Relaxed surfaces of SrRuP (P4/nmm)

Miller indices refer to the conventional cell with roughly a = 4.0 Å, c = 8.8 Å. A slab's termination, or an adsorbate's site, needn't be the most stable one. Unless it was free, the lattice is the bulk crystal's, which may come from another functional.

A (001) slab (2 P, 2 Ru and 2 Sr atoms), relaxed in RPBE:
6
Lattice="4.0079 0 0 0 4.0079 0 0 0 20.8546" pbc="T T F"
Sr 1.002 1.002 7.744
P 3.006 3.006 9.204
Ru 3.006 1.002 10.427
Ru 1.002 3.006 10.427
P 1.002 1.002 11.651
Sr 3.006 3.006 13.111

A (001) slab with CO added as an adsorbate (1 C, 1 O, 4 P, 4 Ru and 4 Sr atoms), relaxed in RPBE with the first 8 atoms held:
14
Lattice="4.0079 4.0079 0 -4.0079 4.0079 0 0 0 20.8546" pbc="T T F"
Sr 1.002 1.002 6.494
Sr 1.002 5.01 6.494
P -1.002 3.006 7.954
P 3.006 3.006 7.954
Ru -1.002 1.002 9.177
Ru -3.006 3.006 9.177
Ru 1.002 3.006 9.177
Ru -1.002 5.01 9.177
P 1.002 1.004 10.38
P 1.002 5.01 10.4
Sr -1.002 2.962 11.921
Sr -1.002 6.971 11.92
C -3.006 4.904 12.286
O 1.002 2.033 13.03
